Relaxed surfaces of Mo2P3 (P-6m2)

Miller indices refer to the conventional cell with roughly a = 3.2 Å, c = 8.6 Å. A slab's termination, or an adsorbate's site, needn't be the most stable one. Unless it was free, the lattice is the bulk crystal's, which may come from another functional.

A (0001) slab (4 Mo and 6 P atoms), relaxed in r2SCAN:
10
Lattice="3.3131 0 0 -1.6566 2.8693 0 0 0 28.7982" pbc="T T F"
P 0 1.913 7.224
Mo 0 0 8.711
P 0 1.913 10.31
Mo 0 0 11.857
P 0 1.913 13.315
P 0 1.913 15.483
Mo 0 0 16.941
P 0 1.913 18.488
Mo 0 0 20.087
P 0 1.913 21.574
